Relaxed point defects in AgAlCdTe3 (Cc)

Each is one defect in a periodic cell, named by the atoms that it adds and removes. Nearby atoms may have rearranged, and its site needn't be the most stable one. Unless it was free, the lattice is the bulk crystal's, which may come from another functional.

One Te vacancy (Ag8Al8Cd8Te23, charge +2), relaxed in r2SCAN:
47
Lattice="-6.3192 6.8331 7.2286 -6.3192 -6.8331 7.2286 9.1207 6.8331 7.4791" pbc="T T T"
Ag -1.218 -1.204 3.662
Cd -1.347 3.416 3.697
Te 1.397 3.265 4.439
Te -2.603 1.026 4.493
Ag -2.129 1.646 7.08
Cd 1.358 3.413 7.288
Al -2.411 5.716 7.363
Al 5.356 5.733 7.531
Te -3.694 3.58 8.139
Te 4.049 3.565 8.214
Te 0.05 5.732 8.155
Te 0.175 1.005 8.383
Te 7.793 5.733 8.389
Te 3.924 7.788 8.444
Al -7.508 1.053 10.928
Ag 0.104 5.637 10.914
Cd 3.973 3.349 11.018
Cd -3.688 3.493 10.96
Al -3.587 7.937 10.999
Cd 0.13 10.249 11.045
Al 0.247 1.119 11.075
Al 4.071 7.966 11.126
Ag -3.68 -1.174 11.547
Te -5.036 1.142 11.67
Te -8.75 3.264 11.657
Te -1.018 3.277 11.826
Te -1.151 7.922 11.831
Te 2.844 10.141 11.84
Te -8.859 -1.019 11.893
Te 2.687 1.08 11.911
Te -4.954 5.853 11.946
Te 2.739 5.792 12.001
Te -1.017 -1.014 12.069
Cd -8.326 2.771 14.346
Ag -5 1.174 14.462
Al 2.087 5.782 14.507
Ag 2.723 1.145 14.649
Cd -1.189 3.314 14.646
Al -4.783 5.782 14.607
Ag -1.137 8.022 14.595
Cd 2.789 10.331 14.619
Te -10.106 0.986 15.535
Te 1.565 3.519 15.543
Te -5.976 3.6 15.455
Te -2.354 5.715 15.472
Te 1.484 7.967 15.707
Ag -2.317 5.677 18.233

One Te vacancy (Ag8Al8Cd8Te23, charge -2), relaxed in r2SCAN:
47
Lattice="-6.3192 6.8331 7.2286 -6.3192 -6.8331 7.2286 9.1207 6.8331 7.4791" pbc="T T T"
Ag -1.239 -1.065 3.58
Te 1.381 3.325 4.534
Te -2.606 1.166 4.602
Al -6.365 -1.047 7.332
Cd -4.279 3.59 7.336
Al -2.731 5.742 7.255
Ag -2.743 1.237 7.383
Cd 1.273 3.462 7.37
Al 5.434 5.74 7.569
Te -3.884 -1.226 8.141
Te 4.017 3.587 8.23
Te -0.213 5.703 8.167
Te 0.053 1.011 8.353
Te 3.962 7.824 8.48
Cd -3.511 2.23 9.801
Al -7.486 1.144 10.794
Cd -7.662 -3.318 10.857
Ag -3.799 -1.055 10.95
Ag -0.021 5.626 10.979
Al 0.218 1.139 11.074
Cd 3.982 3.466 11.075
Al -3.693 7.931 11.056
Cd 0.259 10.31 11.144
Al 4.046 7.999 11.193
Te -1.273 3.204 11.671
Te -8.74 3.326 11.679
Te -8.885 -0.877 11.76
Te 2.658 1.13 11.935
Te -5.125 1.21 11.885
Te -4.897 5.723 11.88
Te -1.202 8 11.871
Te -1.116 -0.987 12.066
Te 2.674 5.844 12.083
Te 2.928 10.118 12.209
Cd -8.762 3.357 14.516
Cd -1.236 3.406 14.526
Al -4.868 5.783 14.538
Ag -5.059 1.13 14.717
Ag -0.98 8.036 14.699
Ag 2.607 1.104 14.774
Te -6.082 3.62 15.49
Te 1.474 3.568 15.482
Te -2.43 5.771 15.465
Te 1.562 12.334 15.515
Te -10.148 1.113 15.569
Te 1.685 8.066 15.627
Ag -2.434 5.608 18.246

One Te vacancy (Ag8Al8Cd8Te23, charge +1, atomic moments summing to 0.5 μB), relaxed in r2SCAN:
47
Lattice="-6.3192 6.8331 7.2286 -6.3192 -6.8331 7.2286 9.1207 6.8331 7.4791" pbc="T T T"
Ag -1.218 -1.191 3.654
Te 1.363 3.286 4.439
Te -2.589 1.068 4.465
Ag -2.122 1.679 7.058
Cd 1.409 3.452 7.295
Al -2.399 5.725 7.395
Al 5.358 5.682 7.532
Te 4.147 3.422 8.124
Te -3.71 3.595 8.134
Te 0.039 5.703 8.279
Te 0.19 1.023 8.37
Te 7.798 5.775 8.37
Te 3.889 7.718 8.437
Cd -7.713 -3.372 10.838
Al -7.505 1.101 10.932
Cd 3.97 3.381 10.942
Cd -3.676 3.481 10.951
Al -3.602 7.974 10.993
Al 0.268 1.122 11.067
Ag 0.258 5.631 11.115
Al 4.064 7.911 11.116
Cd 0.185 10.269 11.058
Ag -3.688 -1.162 11.557
Te -5.036 1.164 11.748
Te -8.76 3.293 11.683
Te -1.154 7.953 11.802
Te -8.839 -0.982 11.932
Te 2.713 1.089 11.886
Te -1.012 3.258 11.856
Te -4.94 5.86 11.94
Te 2.882 10.123 11.862
Te -1.012 -1.012 12.063
Te 2.908 5.765 12.074
Al 1.047 5.866 14.083
Cd -8.354 2.796 14.369
Ag -5.06 1.148 14.527
Ag 2.627 1.26 14.627
Al -4.764 5.793 14.603
Ag -0.816 7.846 14.608
Cd -1.092 3.171 14.724
Cd 2.718 10.304 14.662
Te -10.136 0.995 15.534
Te -5.984 3.621 15.461
Te 1.586 3.664 15.511
Te -2.329 5.647 15.458
Te 1.774 7.871 15.778
Ag -2.296 5.67 18.226

One Te vacancy (Ag8Al8Cd8Te23, charge -1, atomic moments summing to 0.5 μB), relaxed in r2SCAN:
47
Lattice="-6.3192 6.8331 7.2286 -6.3192 -6.8331 7.2286 9.1207 6.8331 7.4791" pbc="T T T"
Ag -1.221 -1.07 3.62
Te 1.38 3.288 4.505
Te -2.615 1.162 4.62
Cd -4.439 3.514 7.22
Al -6.378 -1.034 7.34
Cd 1.32 3.433 7.337
Al -2.641 5.721 7.253
Ag -2.698 1.242 7.411
Al 5.44 5.744 7.576
Te -0.159 5.686 8.139
Te -3.899 -1.18 8.18
Te 4.031 3.586 8.231
Te 0.05 1.027 8.356
Te 3.957 7.831 8.477
Cd -3.474 2.432 9.849
Cd -7.658 -3.352 10.836
Al -7.498 1.148 10.834
Ag -3.792 -1.096 10.999
Ag 0.017 5.645 10.956
Al 0.224 1.138 11.077
Cd 3.978 3.466 11.073
Al -3.681 7.895 11.052
Cd 0.214 10.322 11.15
Al 4.043 7.992 11.192
Te -1.246 3.232 11.654
Te -8.75 3.326 11.7
Te -8.905 -0.928 11.779
Te -5.088 1.221 11.831
Te 2.657 1.137 11.946
Te -4.891 5.693 11.876
Te -1.192 7.986 11.863
Te -1.118 -0.973 12.08
Te 2.679 5.846 12.089
Te 2.924 10.127 12.199
Cd -8.793 3.365 14.531
Cd -1.261 3.427 14.537
Al -4.889 5.767 14.533
Ag -5.042 1.15 14.672
Ag -0.974 8.047 14.678
Ag 2.592 1.099 14.776
Te -6.099 3.608 15.496
Te 1.465 3.572 15.468
Te -2.449 5.793 15.46
Te -10.147 1.039 15.563
Te 1.563 12.334 15.553
Te 1.675 8.074 15.663
Ag -2.467 5.624 18.229

One Al vacancy (Ag8Al7Cd8Te24, charge -3), relaxed in r2SCAN:
47
Lattice="-6.3192 6.8331 7.2286 -6.3192 -6.8331 7.2286 9.1207 6.8331 7.4791" pbc="T T T"
Ag -1.329 -1.164 3.617
Te -2.622 1.12 4.522
Te 1.393 3.277 4.493
Cd 1.377 3.398 7.312
Al -2.441 5.74 7.333
Cd -2.497 -3.237 7.382
Ag -2.567 1.021 7.362
Al 5.36 5.742 7.481
Te -4.003 -1.139 8.114
Te -3.675 3.535 8.066
Te 4.087 3.556 8.193
Te 0.019 5.701 8.181
Te 7.816 5.732 8.297
Te 0.142 1.004 8.371
Cd -7.666 -3.479 10.658
Ag -3.675 -1.168 10.806
Al -7.536 1.153 10.848
Cd -3.719 3.4 10.898
Ag 0.246 5.683 10.967
Al -3.619 7.954 10.99
Cd 0.181 10.254 11.013
Al 0.276 1.123 11.072
Cd 3.959 3.592 11.058
Al 4.047 7.831 11.09
Te -8.775 3.281 11.749
Te -5.066 1.104 11.76
Te -1.016 3.288 11.812
Te -8.814 -1.016 11.879
Te 2.722 1.16 11.909
Te -4.964 5.822 11.949
Te -1.175 7.938 11.868
Te 2.865 10.081 11.907
Te -1.082 -0.999 12.012
Te 2.756 5.861 12.119
Ag -4.962 1.134 14.526
Cd -0.897 3.334 14.711
Al -4.809 5.728 14.657
Ag -0.951 8.001 14.716
Ag 2.641 1.323 14.758
Cd 2.633 10.074 14.8
Te -6.062 3.544 15.401
Te 1.691 3.786 15.447
Te -10.053 1.045 15.526
Te -2.363 5.689 15.457
Te -2.334 1.01 15.606
Te 1.599 7.68 15.748
Ag -2.339 5.666 18.264

One Al vacancy (Ag8Al7Cd8Te24, charge -2, atomic moments summing to 0.6 μB), relaxed in r2SCAN:
47
Lattice="-6.3192 6.8331 7.2286 -6.3192 -6.8331 7.2286 9.1207 6.8331 7.4791" pbc="T T T"
Ag -1.33 -1.156 3.597
Te -2.606 1.125 4.511
Te 1.396 3.258 4.48
Cd -2.536 -3.271 7.34
Ag -2.568 1.009 7.325
Cd 1.376 3.407 7.307
Al -2.426 5.737 7.345
Al 5.334 5.74 7.479
Te -3.677 3.536 8.066
Te -4.003 -1.118 8.186
Te 4.086 3.539 8.186
Te 0.042 5.711 8.199
Te 0.122 1.001 8.346
Te 7.794 5.735 8.285
Cd -7.663 -3.456 10.665
Ag -3.718 -1.156 10.941
Al -7.554 1.147 10.86
Cd -3.701 3.428 10.892
Cd 3.945 3.568 11.044
Ag 0.275 5.682 10.995
Al -3.593 7.94 10.982
Cd 0.197 10.231 10.995
Al 0.27 1.125 11.058
Al 4.054 7.842 11.103
Te -8.784 3.298 11.73
Te -5.069 1.131 11.753
Te -1.005 3.293 11.81
Te -8.813 -1.017 11.891
Te 2.714 1.145 11.9
Te -4.966 5.828 11.93
Te -1.154 7.929 11.875
Te 2.868 10.085 11.911
Te -1.078 -1.013 11.986
Te 2.806 5.85 12.159
Ag -4.96 1.145 14.531
Al -4.813 5.73 14.634
Ag 2.622 1.314 14.737
Cd -0.896 3.348 14.702
Ag -0.946 7.986 14.723
Cd 2.628 10.087 14.803
Te -6.101 3.557 15.376
Te -10.066 1.033 15.523
Te 1.712 3.78 15.451
Te -2.367 5.685 15.46
Te -2.336 1.022 15.612
Te 1.615 7.678 15.759
Ag -2.331 5.662 18.263

One interstitial Te atom (Ag8Al8Cd8Te25, charge -2), loosely relaxed in r2SCAN:
49
Lattice="-6.3192 6.8331 7.2286 -6.3192 -6.8331 7.2286 9.1207 6.8331 7.4791" pbc="T T T"
Ag -1.035 -1.261 3.318
Te -2.625 1.065 3.959
Te 1.421 3.345 4.477
Te 0.622 -0.347 5.512
Ag -1.85 0.591 6.648
Cd -2.27 -3.136 7.054
Al -6.217 -1.053 7.24
Cd -6.037 3.316 7.192
Cd 1.253 3.392 7.319
Ag -6.137 -5.531 7.379
Al 5.365 5.705 7.433
Te -3.224 3.01 7.466
Al -2.643 5.693 7.755
Te -3.751 -0.966 8.048
Te 7.887 5.694 8.035
Te 4.012 3.601 8.219
Te -0.045 5.705 8.251
Te 0.21 1.112 8.807
Te -4.218 5.443 9.893
Cd -3.414 2.809 10.35
Ag -3.744 -1.153 10.833
Cd -7.63 -3.28 10.915
Al -7.519 1.046 10.903
Cd 4.016 3.467 11.046
Ag 0.054 5.68 11.015
Al -3.834 7.813 10.952
Al 3.992 7.959 10.974
Cd -0.054 10.172 11.102
Al 0.368 1.195 11.392
Te -8.673 3.336 11.496
Te -5.079 1.09 11.781
Te 2.724 10.075 11.83
Te -1.067 3.289 11.948
Te -1.372 7.872 11.928
Te -8.821 -0.963 12.03
Te -1.122 -0.971 12.019
Te 2.72 5.846 12.034
Te 2.846 1.155 12.081
Ag -5.069 1.134 14.561
Ag -1.107 8.045 14.69
Cd -1.146 3.425 14.759
Al -4.858 5.824 15.048
Te -9.808 1.464 15.388
Te -2.416 0.965 15.532
Te -6.06 3.554 15.541
Te 1.611 3.64 15.527
Te -2.349 5.765 15.653
Te 1.557 7.883 15.682
Ag -2.273 5.627 18.428

One interstitial Te atom (Ag8Al8Cd8Te25, charge -1, atomic moments summing to 0.6 μB), relaxed in r2SCAN:
49
Lattice="-6.3192 6.8331 7.2286 -6.3192 -6.8331 7.2286 9.1207 6.8331 7.4791" pbc="T T T"
Ag -1.034 -1.256 3.296
Te -2.593 1.061 4.087
Te 1.441 3.376 4.448
Te 0.637 -0.278 5.491
Ag -1.897 0.784 6.797
Cd -2.304 -3.2 7.058
Al -6.213 -1.065 7.247
Cd -6.178 3.316 7.194
Ag -6.205 -5.548 7.281
Cd 1.296 3.439 7.284
Al 5.34 5.705 7.41
Te -3.358 3.121 7.601
Al -2.62 5.726 7.685
Te -3.733 -0.984 8.024
Te 7.848 5.713 8.027
Te 4.019 3.593 8.211
Te -0.056 5.695 8.269
Te 0.251 1.096 8.701
Te -4.331 5.435 10.089
Cd -3.427 2.819 10.499
Ag -3.721 -1.129 10.789
Cd -7.617 -3.289 10.905
Al -7.515 1.048 10.918
Al -3.767 7.883 10.935
Cd 4.02 3.476 11.039
Ag 0.086 5.693 11.031
Al 4.023 7.951 11.014
Cd -0.004 10.176 11.075
Al 0.35 1.146 11.323
Te -8.665 3.34 11.497
Te -5.085 1.047 11.823
Te 2.752 10.078 11.831
Te -1.011 3.275 11.916
Te -1.334 7.889 11.915
Te -8.824 -0.976 12.027
Te -1.126 -0.99 11.987
Te 2.836 1.133 11.991
Te 2.732 5.843 12.045
Ag -5.042 1.107 14.604
Cd -1.11 3.39 14.729
Ag -1.109 8.043 14.681
Al -4.815 5.756 15.004
Te -9.882 1.394 15.376
Te -6.071 3.529 15.508
Te 1.626 3.621 15.526
Te -2.385 0.966 15.568
Te -2.319 5.734 15.605
Te 1.539 7.847 15.699
Ag -2.253 5.61 18.377

One interstitial Cd atom (Ag8Al8Cd9Te24, charge +2), relaxed in r2SCAN:
49
Lattice="-6.3192 6.8331 7.2286 -6.3192 -6.8331 7.2286 9.1207 6.8331 7.4791" pbc="T T T"
Ag -1.326 -1.142 3.534
Te -2.616 1.131 4.39
Te 1.39 3.308 4.405
Cd -2.53 -3.43 7.178
Ag -2.539 1.2 7.152
Cd 1.326 3.347 7.219
Al -6.212 -1.059 7.268
Al -2.472 5.764 7.277
Al 5.332 5.735 7.366
Te -3.678 3.569 8.005
Te 0.033 5.729 8.044
Te -3.775 -1.09 8.054
Te 4.003 3.604 8.131
Te 7.751 5.752 8.248
Te 0.071 1.015 8.267
Cd -7.647 -3.368 10.797
Ag -3.784 -1.143 10.819
Cd -3.855 3.47 10.808
Cd 0.014 5.672 10.831
Al -7.522 1.132 10.893
Al 0.236 1.075 10.941
Cd 3.987 3.401 10.943
Al -3.708 7.95 10.884
Al 4.07 7.987 11.031
Te -8.783 3.315 11.592
Te -5.068 1.127 11.697
Te -1.124 3.226 11.743
Te -8.85 -0.982 11.82
Te 2.661 1.119 11.805
Te -5.025 5.856 11.846
Te -1.227 8.04 11.754
Te 2.808 10.151 11.755
Te -1.166 -0.981 11.913
Te 2.743 5.832 12.008
Ag 0.153 5.723 13.935
Ag -5.016 1.225 14.459
Al -4.896 5.768 14.516
Ag 2.711 1.176 14.567
Cd -1.261 3.267 14.629
Ag -1.112 8.114 14.584
Cd 2.767 10.324 14.565
Te -6.146 3.595 15.277
Te -10.114 1.042 15.439
Te 1.567 3.581 15.416
Te -2.44 5.737 15.416
Te -2.432 0.928 15.587
Te 1.558 7.916 15.65
Cd -6.172 3.54 18.081
Ag -2.315 5.695 18.211

One interstitial Cd atom (Ag8Al8Cd9Te24, charge +1, atomic moments summing to 0.5 μB), relaxed in r2SCAN:
49
Lattice="-6.3192 6.8331 7.2286 -6.3192 -6.8331 7.2286 9.1207 6.8331 7.4791" pbc="T T T"
Ag -1.304 -1.138 3.521
Te -2.551 1.147 4.418
Te 1.395 3.343 4.438
Cd -2.576 -3.388 7.204
Ag -2.571 1.162 7.185
Cd 1.308 3.373 7.253
Al -2.462 5.771 7.301
Al 5.324 5.742 7.353
Te -3.908 -1.088 8.037
Te -3.691 3.569 7.993
Te 3.998 3.608 8.11
Te 0.018 5.732 8.145
Te 0.058 1.005 8.248
Te 7.744 5.731 8.229
Cd -7.634 -3.33 10.848
Ag -3.756 -1.131 10.803
Cd -3.872 3.458 10.793
Al -7.491 1.144 10.922
Al 0.234 1.056 10.922
Cd 4.043 3.404 10.918
Al -3.725 7.999 10.873
Cd 0.052 5.682 10.983
Al 4.17 7.962 10.982
Te -8.749 3.323 11.622
Te -5.043 1.12 11.74
Te -1.153 3.166 11.686
Te -1.271 8.093 11.736
Te 2.841 10.102 11.745
Te -8.866 -0.95 11.846
Te 2.662 1.136 11.79
Te -5.004 5.867 11.837
Te -1.137 -1.009 11.904
Te 2.866 5.835 11.911
Ag 0.159 5.744 13.872
Ag -5.024 1.205 14.503
Al -4.896 5.76 14.512
Ag 2.7 1.169 14.559
Cd -1.184 3.293 14.568
Ag -1.147 8.1 14.579
Cd 2.742 10.276 14.562
Al 2.761 5.756 14.661
Te -6.173 3.597 15.261
Te -10.129 1.048 15.431
Te -2.456 5.718 15.413
Te -2.404 0.969 15.543
Te 1.567 3.529 15.491
Te 1.521 7.918 15.7
Cd -6.142 3.516 18.064
Ag -2.345 5.68 18.211

One interstitial Al atom (Ag8Al9Cd8Te24, charge +3), relaxed in r2SCAN:
49
Lattice="-6.3192 6.8331 7.2286 -6.3192 -6.8331 7.2286 9.1207 6.8331 7.4791" pbc="T T T"
Ag -1.303 -1.17 3.623
Cd -1.329 3.384 3.647
Te -2.608 1.076 4.483
Te 1.413 3.269 4.503
Cd -2.622 -3.212 7.119
Ag -2.589 1.113 7.225
Al -6.296 -1.099 7.289
Cd 1.602 2.99 7.275
Al -2.446 5.529 7.259
Al 5.335 5.797 7.488
Te -3.708 3.468 8.14
Te 0.071 5.5 8.117
Te -3.894 -1.074 8.243
Te 4.146 3.563 8.211
Te 0.036 0.886 8.337
Te 7.786 5.754 8.34
Te -3.428 7.824 8.379
Al -0.861 7.784 9.202
Ag -3.802 -1.122 11.013
Al -7.474 1.075 10.99
Al 0.265 1.098 11.026
Cd -3.707 3.369 10.961
Cd 3.967 3.457 11.049
Ag 0.154 5.606 10.972
Al -3.705 7.882 11.115
Al 4.079 7.902 11.111
Te -8.763 3.27 11.623
Te 2.736 1.061 11.748
Te -1.015 3.25 11.792
Te -1.128 7.98 11.843
Te -8.858 -1.041 11.857
Te -5.066 1.129 11.936
Te -5.006 5.742 11.949
Te 2.866 10.102 11.882
Te -1.186 -0.903 12.048
Te 2.728 5.814 12.074
Ag 2.281 1.216 14.396
Cd -1.063 3.275 14.615
Al -4.788 5.716 14.61
Ag -5.188 1.185 14.72
Cd 2.719 10.255 14.694
Ag -1.031 7.972 14.901
Te -2.351 5.649 15.391
Te -6.276 3.604 15.528
Te 1.6 3.558 15.549
Te -2.445 0.992 15.661
Te 1.581 7.856 15.778
Ag -2.308 5.589 18.159
Cd -6.108 3.682 18.419

One interstitial Al atom (Ag8Al9Cd8Te24, charge +2, atomic moments summing to 0.5 μB), relaxed in r2SCAN:
49
Lattice="-6.3192 6.8331 7.2286 -6.3192 -6.8331 7.2286 9.1207 6.8331 7.4791" pbc="T T T"
Ag -1.311 -1.184 3.626
Cd -1.325 3.392 3.63
Te -2.608 1.079 4.487
Te 1.409 3.284 4.484
Cd -2.538 -3.354 7.206
Ag -2.579 1.122 7.241
Al -6.28 -1.123 7.281
Cd 1.552 3.069 7.272
Al -2.457 5.569 7.266
Al 5.342 5.771 7.48
Te -3.708 3.48 8.136
Te 0.058 5.476 8.082
Te -3.85 -1.126 8.173
Te 4.118 3.57 8.243
Te 7.787 5.725 8.34
Te -3.634 7.789 8.34
Te 0.041 0.95 8.379
Al -0.874 7.838 9.22
Ag -3.765 -1.13 10.939
Ag 0.037 5.704 10.899
Al -7.478 1.079 10.971
Cd -3.718 3.391 10.965
Al 0.263 1.105 11.062
Cd 3.96 3.461 11.082
Al -3.724 7.894 11.07
Al 4.074 7.899 11.117
Te -8.766 3.257 11.657
Te 2.719 1.084 11.847
Te -1.015 3.277 11.797
Te -8.864 -1.038 11.851
Te -5.052 1.11 11.869
Te 2.831 10.09 11.869
Te -1.156 -0.948 12.031
Te -5.011 5.774 11.951
Te -1.222 7.979 11.973
Te 2.679 5.825 12.064
Ag 2.599 1.17 14.584
Cd -1.088 3.327 14.619
Al -4.806 5.786 14.62
Ag -5.084 1.124 14.653
Cd 2.727 10.236 14.683
Ag -1.037 7.988 14.894
Te -6.136 3.606 15.419
Te -2.373 5.676 15.447
Te 1.599 3.535 15.525
Te -2.4 0.991 15.658
Te 1.584 7.835 15.764
Ag -2.348 5.617 18.219
Cd -6.159 3.579 18.304

Te in place of one Ag atom (Ag7Al8Cd8Te25, charge +3), loosely relaxed in r2SCAN:
48
Lattice="-6.3192 6.8331 7.2286 -6.3192 -6.8331 7.2286 9.1207 6.8331 7.4791" pbc="T T T"
Ag -1.234 -1.173 3.723
Cd -1.242 3.399 3.768
Te -2.591 1.09 4.477
Te 1.454 3.283 4.527
Al -6.159 -1.049 7.241
Ag -2.538 1.16 7.243
Cd -6.224 3.294 7.155
Cd 1.377 3.384 7.343
Al -2.307 5.686 7.364
Al 5.204 5.788 7.428
Te -3.62 3.558 8.122
Te -3.769 -1.134 8.155
Te 4.119 3.549 8.219
Te 0.12 5.693 8.233
Te 0.082 1.017 8.348
Te 7.707 5.677 8.371
Te -3.462 7.868 8.416
Ag -3.771 -1.159 10.919
Al -7.431 1.065 10.93
Cd -3.742 3.44 10.939
Al 0.042 1.089 11.005
Cd 4.069 3.588 11.039
Ag 0.108 5.669 10.981
Al -3.625 7.916 11.112
Al 4.093 7.939 11.122
Te 2.641 1.09 11.633
Te -8.715 3.256 11.635
Te -5.013 1.116 11.795
Te -1.038 3.305 11.824
Te 2.802 10.109 11.844
Te -8.809 -1.011 11.903
Te -1.165 7.924 11.865
Te -1.152 -1.039 12.005
Te -4.957 5.808 12
Te 2.719 5.844 12.066
Cd -8.708 3.478 14.45
Ag -5.022 1.158 14.541
Te 2.662 1.178 14.489
Cd -1.319 3.375 14.607
Ag -1.048 8.009 14.611
Al -4.857 5.75 14.686
Te -6.068 3.558 15.41
Te 1.456 3.668 15.546
Te -2.383 5.793 15.52
Te -2.419 1.004 15.674
Te 1.541 7.818 15.719
Cd -6.225 3.416 18.21
Ag -2.259 5.591 18.279

Te in place of one Ag atom (Ag7Al8Cd8Te25, charge +1), loosely relaxed in r2SCAN:
48
Lattice="-6.3192 6.8331 7.2286 -6.3192 -6.8331 7.2286 9.1207 6.8331 7.4791" pbc="T T T"
Ag -1.172 -1.186 3.811
Cd -1.158 3.42 3.783
Te -2.558 1.103 4.45
Te 1.536 3.25 4.536
Ag -2.594 1.133 7.208
Cd -6.22 3.365 7.176
Al -6.209 -1.024 7.306
Cd 1.354 3.355 7.35
Al -2.322 5.77 7.43
Al 5.28 5.748 7.466
Te -3.785 -1.162 8.142
Te -3.587 3.56 8.101
Te 4.058 3.563 8.24
Te 0.129 5.702 8.214
Te 0.016 1.001 8.289
Te 7.725 5.635 8.43
Te -3.732 7.78 8.377
Ag -3.715 -1.171 10.915
Al -7.424 1.091 10.947
Cd -3.702 3.423 10.916
Al 0.158 1.084 10.962
Ag 0.141 5.684 10.969
Al -3.501 7.906 11.014
Cd 4.091 3.569 11.057
Al 4.113 7.931 11.115
Te 2.73 1.044 11.497
Te -8.704 3.259 11.719
Te -4.988 1.111 11.79
Te -0.993 3.287 11.781
Te -1.089 7.946 11.926
Te 2.838 10.102 11.855
Te -8.745 -1.008 11.952
Te -1.09 -1.019 12.016
Te -4.875 5.815 11.973
Te 2.755 5.842 12.102
Te 1.937 1.245 14.236
Ag -4.99 1.183 14.555
Cd -8.837 3.297 14.571
Cd -1.269 3.4 14.576
Al -4.885 5.751 14.657
Ag -1.069 8.02 14.687
Te -6.123 3.562 15.389
Te -2.437 5.76 15.493
Te -2.374 1.002 15.663
Te 1.373 3.852 15.668
Te 1.558 7.91 15.736
Cd -6.194 3.425 18.195
Ag -2.133 5.515 18.25

Ag in place of one Te atom (Ag9Al8Cd8Te23, charge -1), relaxed in r2SCAN:
48
Lattice="-6.3192 6.8331 7.2286 -6.3192 -6.8331 7.2286 9.1207 6.8331 7.4791" pbc="T T T"
Ag -1.338 -1.392 3.617
Te -2.561 1.053 4.311
Te 1.327 3.072 4.599
Ag -2.635 1.261 7.028
Al -6.027 -0.667 7.172
Al -2.43 5.801 7.293
Cd 1.217 3.274 7.428
Al 5.368 5.734 7.504
Te -3.686 3.607 8.042
Te 0.061 5.745 8.064
Te 3.976 3.611 8.228
Te -0.049 0.823 8.344
Te 7.819 5.789 8.336
Cd -2.642 -2.915 8.458
Ag -4.041 -0.572 8.581
Cd -7.62 -3.373 10.726
Al -7.515 1.164 10.829
Ag -3.372 -1.752 10.906
Cd -3.719 3.32 10.887
Ag 0.148 5.671 10.852
Al -3.663 7.805 10.932
Al 0.25 1.053 11.033
Al 4.09 7.911 10.985
Cd 4.201 3.428 11.065
Te -4.93 0.802 11.327
Te -0.997 3.263 11.73
Te -8.822 -0.993 11.818
Te -1.198 7.924 11.762
Te 2.879 10.094 11.821
Te 2.696 1.155 11.87
Te -4.98 5.695 11.913
Te 2.772 5.829 11.947
Te -8.698 3.182 12.002
Te -0.937 -1.112 12.053
Ag -4.871 1.054 14.136
Ag -1.278 8.069 14.518
Cd -0.942 3.469 14.578
Al -4.862 5.614 14.608
Ag 2.714 1.321 14.69
Cd 2.707 10.262 14.668
Te -6.071 3.383 15.189
Te 1.757 3.841 15.42
Te -2.414 5.723 15.444
Te -10.06 1.068 15.504
Te -2.315 1.068 15.51
Te 1.302 7.983 15.637
Cd -6.082 3.323 18.024
Ag -2.335 5.695 18.24

Ag in place of one Te atom (Ag9Al8Cd8Te23, charge -3), loosely relaxed in r2SCAN:
48
Lattice="-6.3192 6.8331 7.2286 -6.3192 -6.8331 7.2286 9.1207 6.8331 7.4791" pbc="T T T"
Ag -1.277 -1.23 3.421
Te -2.544 1.183 4.226
Te 1.394 3.401 4.534
Ag -3.445 3.583 6.014
Ag -2.415 1.082 7.027
Al -6.289 -1.014 7.265
Cd 1.275 3.525 7.385
Al 5.406 5.772 7.51
Te -3.8 -1.14 8.073
Al -3.006 4.965 8.101
Cd -4.563 2.26 8.233
Te 4.02 3.616 8.208
Te -0.278 5.622 8.274
Te 0.063 1.064 8.399
Te -3.802 7.668 8.377
Cd -3.708 3.746 10.495
Al -7.447 1.159 10.74
Cd -7.628 -3.118 10.812
Ag -3.806 -0.983 10.893
Cd 4.005 3.436 11.045
Ag 0.138 5.693 11.012
Al -3.708 8.017 11.003
Al 4.044 8.027 11.03
Al 0.197 1.162 11.115
Te -8.751 3.296 11.705
Te -8.807 -0.778 11.786
Te -5.046 1.337 11.78
Te -1.214 8.025 11.83
Te 2.666 1.115 11.91
Te -1.101 3.305 11.852
Te -1.131 -0.983 12.016
Te -5.062 5.939 12.027
Te 2.776 5.864 12.038
Te 2.891 10.107 12.044
Ag -5.313 1.042 14.53
Cd -8.953 3.215 14.592
Ag -1.044 8.077 14.626
Cd -1.152 3.395 14.67
Al -4.893 5.785 14.669
Ag 2.694 1.092 14.776
Te -6.162 3.597 15.413
Te 1.604 3.592 15.447
Te 1.541 12.314 15.37
Te -2.407 5.791 15.46
Te 1.666 8.077 15.528
Te -2.469 0.978 15.58
Cd -6.072 3.48 18.251
Ag -2.284 5.63 18.253

Ag in place of one Te atom (Ag9Al8Cd8Te23, charge -2, atomic moments summing to 0.5 μB), relaxed in r2SCAN:
48
Lattice="-6.3192 6.8331 7.2286 -6.3192 -6.8331 7.2286 9.1207 6.8331 7.4791" pbc="T T T"
Ag -1.305 -1.215 3.428
Te -2.56 1.177 4.273
Te 1.388 3.406 4.535
Ag -3.39 3.621 6.109
Ag -2.529 1.065 7.074
Al -6.3 -1.059 7.26
Cd 1.286 3.473 7.385
Al 5.408 5.757 7.511
Te -3.82 -1.202 8.088
Cd -4.684 2.365 8.206
Te 4.022 3.601 8.212
Al -2.883 5.079 8.221
Te -0.208 5.661 8.199
Te 0.022 1.056 8.396
Te -3.815 7.707 8.384
Cd -3.636 3.888 10.539
Cd -7.613 -3.176 10.768
Al -7.46 1.126 10.798
Ag -3.788 -1.005 10.91
Cd 3.975 3.429 11.046
Ag 0.146 5.704 10.957
Al -3.701 8.03 11.02
Al 4.036 8.029 11.044
Al 0.197 1.148 11.106
Te -4.994 1.394 11.646
Te -8.759 3.277 11.684
Te -8.843 -0.866 11.792
Te -1.07 3.316 11.838
Te -1.205 8.011 11.815
Te 2.662 1.104 11.91
Te -1.131 -0.989 12.02
Te 2.766 5.864 12.038
Te -5.092 5.968 12.028
Te 2.895 10.105 12.085
Ag -5.203 1.083 14.439
Cd -8.871 3.211 14.539
Ag -1.053 8.075 14.604
Cd -1.19 3.399 14.659
Al -4.91 5.792 14.668
Ag 2.666 1.065 14.764
Te -6.127 3.571 15.412
Te 1.574 3.561 15.421
Te 1.541 12.29 15.387
Te -2.427 5.797 15.45
Te -2.458 0.972 15.583
Te 1.652 8.021 15.59
Ag -2.341 5.615 18.231
Cd -6.065 3.482 18.273
